Relaxed surfaces of CsK3Hf4Lu4O16 (C2/m)

Miller indices refer to the conventional cell with roughly a = 11.5 Å, b = 6.6 Å, c = 13.9 Å, beta = 105.9°. A slab's termination, or an adsorbate's site, needn't be the most stable one. Unless it was free, the lattice is the bulk crystal's, which may come from another functional.

A (001) slab (2 Cs, 8 Hf, 6 K, 8 Lu and 32 O atoms), relaxed in r2SCAN:
56
Lattice="6.5505 0 0 0 11.4385 0 0 0 29.9281" pbc="T T F"
Cs 0 0.001 8.568
O 1.608 4.506 10.798
O 4.942 4.506 10.798
O 0 7.618 10.819
O 3.275 7.635 10.832
O 0 1.796 10.904
O 3.275 1.785 10.904
O 1.63 10.311 10.859
O 4.92 10.311 10.859
Hf 3.275 3.663 11.704
Lu 1.643 6.526 11.704
Lu 4.908 6.526 11.704
Hf 0 3.662 11.795
Hf 0 9.375 11.835
Hf 3.275 9.384 11.813
Lu 1.638 0.819 11.955
Lu 4.912 0.819 11.955
O 3.275 5.462 12.817
O 1.667 2.836 12.937
O 4.883 2.836 12.937
O 0 5.501 12.898
O 1.62 8.517 12.917
O 4.93 8.517 12.917
O 0 11.143 13.011
O 3.275 11.18 13.046
K 1.66 4.693 14.891
K 4.891 4.693 14.891
K 3.275 1.764 14.964
K 0 7.484 14.964
K 1.66 10.274 15.037
K 4.891 10.274 15.037
O 0 3.824 16.917
O 3.275 3.788 16.882
O 1.667 0.693 16.991
O 4.883 0.693 16.991
O 1.62 6.451 17.011
O 4.93 6.451 17.011
O 0 9.466 17.031
O 3.275 9.505 17.111
Lu 1.638 2.71 17.973
Lu 4.912 2.71 17.973
Hf 0 5.593 18.093
Hf 3.275 5.583 18.115
Hf 0 11.305 18.133
Lu 1.643 8.442 18.224
Lu 4.908 8.442 18.224
Hf 3.275 11.304 18.224
O 0 1.733 19.024
O 3.275 1.744 19.024
O 1.63 4.657 19.069
O 4.92 4.657 19.069
O 0 7.349 19.109
O 3.275 7.332 19.096
O 1.608 10.462 19.13
O 4.942 10.462 19.13
Cs 0 3.528 21.36

A (112) slab (3 Cs, 12 Hf, 9 K, 12 Lu and 48 O atoms), relaxed in r2SCAN with the first 38 atoms held:
84
Lattice="6.5907 0 0 3.1424 18.8612 0 0 0 28.3037" pbc="T T F"
O 3.036 3.619 11.853
Hf 1.5 5.132 11.948
Lu 4.786 5.075 11.904
O 3.082 6.408 11.922
O 6.499 6.496 11.901
O 7.838 13.437 12.302
O 4.679 13.514 12.277
Lu 2.969 14.848 12.31
Hf 6.254 14.807 12.273
O 4.697 16.331 12.332
O 7.825 16.283 12.451
K 6.261 18.405 13.126
K 9.556 18.405 13.126
O 1.555 1.665 13.8
O 4.683 1.618 13.919
Lu 6.411 3.101 13.942
O 1.542 4.512 13.95
Hf 3.125 3.142 13.978
O 4.701 4.434 13.974
O 6.298 11.54 14.329
Hf 7.88 12.816 14.304
Lu 4.594 12.874 14.348
O 2.881 11.452 14.351
O 6.344 14.33 14.398
O 2.834 14.26 14.471
Cs 6.317 6.997 15.167
K 7.889 16.428 15.167
O 9.433 18.525 15.936
O 6.353 18.595 15.864
Lu 1.451 1.12 15.987
Hf 4.755 1.177 16.031
O 3.164 2.542 15.984
O 6.337 2.453 16.005
O 4.502 9.482 16.385
O 7.934 9.56 16.36
Hf 2.919 10.852 16.356
Lu 6.224 10.893 16.393
O 7.952 12.376 16.415
O 8.028 17.65 8.229
O 4.532 17.565 8.311
Lu 3.144 0.096 8.427
O 1.4 1.455 8.489
O 4.878 1.472 8.502
Hf 6.407 0.123 8.592
K 6.442 3.653 8.839
K 3.213 3.568 8.969
O 1.389 8.272 9.644
O 4.889 5.661 9.675
O 1.465 5.508 9.873
Lu 3.128 7.113 9.933
Hf 6.391 7.186 10.036
O 4.844 8.375 10.016
O 3.05 15.497 10.23
Hf 4.639 16.729 10.187
Lu 7.905 16.743 10.187
O 6.198 15.403 10.272
O 6.183 18.225 10.402
O 3.054 18.317 10.464
Cs 3.185 10.827 11.046
K 1.52 1.607 11.155
O 6.532 3.712 11.8
O 4.502 12.3 16.516
K 6.191 14.43 17.131
K 2.924 14.338 17.246
O 4.513 16.516 17.925
O 7.933 16.549 17.9
O 1.354 0.466 18.047
O 4.817 0.576 18.028
Cs 4.166 4.913 18.104
O 6.097 7.549 18.103
Lu 6.242 18.093 18.119
Hf 9.512 18.073 18.083
Hf 4.579 8.843 18.264
Lu 7.861 8.834 18.367
O 2.993 10.368 18.387
O 6.095 10.218 18.625
O 3.035 7.635 18.678
K 4.553 12.303 19.707
O 6.077 14.62 19.729
Hf 4.582 15.974 19.844
Lu 7.857 15.879 19.939
O 3.061 14.652 19.991
O 2.965 17.387 19.984
O 6.16 17.283 20.136

A (111) slab (3 Cs, 12 Hf, 9 K, 12 Lu and 48 O atoms), relaxed in r2SCAN with the first 28 atoms held:
84
Lattice="6.5907 0 0 -0.193 15.4555 0 0 0 29.8816" pbc="T T F"
O 1.365 4.462 13.217
O 4.797 4.53 13.173
Lu 3.075 3.167 13.538
O 4.617 12.767 13.473
Hf 6.381 3.217 13.562
O 1.154 12.752 13.601
Cs 2.982 7.249 13.69
K 2.886 14.977 13.69
K 6.181 14.977 13.69
O 4.81 1.745 13.78
Lu 2.889 11.33 13.843
Hf 6.174 11.281 13.819
O 1.347 1.731 13.908
O 1.167 9.967 14.208
O 4.599 10.036 14.164
O 3.001 3.088 15.699
O 6.419 3.167 15.655
Lu 4.706 1.797 16.033
O 6.264 11.382 15.994
Hf 1.42 1.864 16.061
O 2.753 11.334 16.083
K 1.218 13.609 16.182
O 6.466 0.428 16.281
Hf 1.209 9.898 16.303
Lu 4.514 9.965 16.33
O 2.955 0.379 16.369
O 2.8 8.595 16.709
O 6.218 8.674 16.665
O 4.648 7.106 8.109
O 1.507 7.27 8.399
K 3.103 2.391 8.516
K 6.476 2.343 8.629
Lu 6.388 6.009 8.625
O 1.552 0.13 8.684
O 4.644 0.116 8.687
O 1.569 4.558 8.76
Hf 3.063 6.143 8.774
O 4.703 4.463 8.962
Cs 6.322 9.695 8.993
Lu 6.204 14.284 9.017
Hf 2.881 14.315 9.131
O 1.335 12.917 9.164
O 4.475 12.862 9.255
O 6.329 5.883 10.708
O 3.172 5.977 10.76
Lu 1.441 4.541 11.06
Hf 4.763 4.586 11.072
O 6.095 14.129 11.109
O 2.974 14.215 11.112
K 4.763 1.012 11.252
O 6.302 3.149 11.348
O 3.2 3.198 11.262
Hf 4.552 12.624 11.331
Lu 1.237 12.678 11.348
O 2.961 11.442 11.629
O 6.123 11.351 11.665
O 1.463 1.822 18.141
O 4.628 1.736 18.188
O 1.256 10.086 18.403
O 4.441 10.064 18.519
Hf 3.035 0.531 18.577
Lu 6.352 0.495 18.569
K 6.111 12.181 18.679
K 2.84 12.132 18.833
O 1.278 14.473 18.807
O 4.421 14.452 18.847
Hf 2.845 8.63 18.877
Lu 6.153 8.67 18.882
Cs 6.35 4.539 19.058
O 4.418 7.282 19.225
O 1.273 7.376 19.286
O 3.078 0.429 20.573
O 6.274 0.368 20.723
O 2.927 8.931 20.846
Hf 4.504 14.479 20.851
Lu 1.188 14.42 20.971
O 5.984 8.804 21.149
O 6.001 13.164 21.111
Hf 4.542 7.287 21.257
Lu 1.211 7.428 21.437
O 2.979 13.274 21.365
O 6.1 6.132 21.505
K 4.468 10.933 21.824
O 2.98 6.577 22.185

A (20-3) slab (3 Cs, 12 Hf, 9 K, 12 Lu and 48 O atoms), relaxed in r2SCAN with the first 28 atoms held:
84
Lattice="6.5505 0 0 3.2752 19.2171 0 0 0 27.7815" pbc="T T F"
K 6.55 7.58 12.222
O 1.618 5.383 12.917
O 4.932 5.383 12.917
Hf 3.275 3.983 13.126
Hf 6.55 3.973 13.14
O 1.644 2.672 13.182
O 4.907 2.672 13.182
O 3.275 11.626 13.434
O 6.55 11.638 13.377
Lu 4.916 13.174 13.38
Lu 8.185 13.174 13.38
O 3.275 14.586 13.414
O 6.55 14.599 13.414
Cs 0 0 14.238
K 1.638 9.609 14.238
K 4.913 9.609 14.238
O 6.55 7.591 15.043
O 3.275 4.618 15.062
O 6.55 4.632 15.063
Lu 1.64 6.043 15.096
Lu 4.91 6.043 15.096
O 3.275 7.58 15.1
Hf 3.275 15.244 15.336
Hf 6.55 15.235 15.35
O 4.919 16.545 15.294
O 8.182 16.545 15.294
O 4.893 13.834 15.559
O 8.208 13.834 15.559
K 3.275 2.934 7.931
O 1.689 1.202 8.929
O 4.861 1.202 8.929
O 4.909 17.815 9.231
O 8.192 17.815 9.231
Hf 3.275 18.994 9.314
O 3.275 7.591 9.375
O 3.275 10.483 9.432
O 6.55 10.465 9.383
Hf 6.55 18.985 9.382
Lu 1.649 9.011 9.521
Lu 4.901 9.011 9.521
O 6.55 7.594 9.652
K 1.678 5.628 10.189
K 4.873 5.628 10.189
Cs 6.55 15.215 10.389
O 3.275 3.466 10.94
O 6.55 3.463 11.02
O 6.55 0.495 11.11
Lu 1.634 2.001 11.088
Lu 4.916 2.001 11.088
O 3.275 0.492 11.169
O 4.916 12.494 11.236
O 8.185 12.494 11.236
Hf 3.275 11.201 11.305
Hf 6.55 11.198 11.288
O 4.932 9.768 11.543
O 8.169 9.768 11.543
K 3.275 11.712 16.205
O 1.656 9.431 16.905
O 4.894 9.431 16.905
O 1.637 6.709 17.207
O 4.913 6.709 17.207
Hf 3.275 8.024 17.211
Hf 6.55 8.021 17.194
O 3.275 18.701 17.19
O 6.55 18.659 17.247
O 3.275 15.693 17.422
O 6.55 15.694 17.423
Lu 4.912 17.185 17.455
Lu 8.189 17.185 17.455
Cs 3.275 4.014 18.386
K 4.956 13.731 18.503
K 8.145 13.731 18.503
O 3.275 11.629 18.773
Lu 4.924 10.252 18.923
Lu 8.177 10.252 18.923
Hf 3.275 0.23 19.023
Hf 6.55 0.327 18.963
O 1.669 1.51 19.024
O 4.881 1.51 19.024
O 6.55 8.744 19.032
O 6.55 11.622 19.025
O 3.275 8.758 19.074
O 4.881 18.157 19.412
O 8.22 18.157 19.412
